Relaxed crystal structures

Zn16S17 (C2), relaxed in HSE06:
{"group": "I2", "cell": {"a": 11.212, "b": 10.928, "c": 10.83, "beta": 89.93}, "sites": [["S", "4c", 0.0853, 0.945, 0.0308], ["S", "2a", 0, 0.4721, 0], ["S", "2b", 0.5, -0.0281, 0], ["S", "2b", 0.5, 0.4667, 0], ["S", "4c", 0.263, -0.0276, 0.2573], ["S", "4c", 0.259, -0.0276, 0.7442], ["S", "4c", 0.2594, 0.2288, 0.0002], ["S", "4c", -0.0007, 0.2183, 0.2456], ["S", "4c", 0.2342, 0.2094, 0.4984], ["S", "4c", 0.5048, 0.2257, 0.2549], ["Zn", "4c", 0.1482, 0.1132, 0.1385], ["Zn", "4c", 0.3795, 0.101, 0.3807], ["Zn", "4c", 0.3785, 0.0981, 0.8744], ["Zn", "4c", 0.8811, 0.0873, 0.3721], ["Zn", "4c", 0.1562, 0.8322, 0.865], ["Zn", "4c", 0.3768, 0.8456, 0.6189], ["Zn", "4c", 0.3802, 0.8452, 0.1265], ["Zn", "4c", 0.1228, 0.8514, 0.3687]]}

ZnS2 (Pnnm), relaxed in HSE06:
{"group": "Pnnm", "cell": {"a": 4.829, "b": 5.936, "c": 3.797}, "sites": [["Zn", "2a", 0, 0, 0], ["S", "4g", 0.1735, 0.398, 0]]}

ZnS2 (P-421m), relaxed in HSE06:
{"group": "P-42_1m", "cell": {"a": 5.085, "c": 5.65}, "sites": [["Zn", "2a", 0, 0, 0], ["S", "4e", 0.145, 0.645, 0.2315]]}
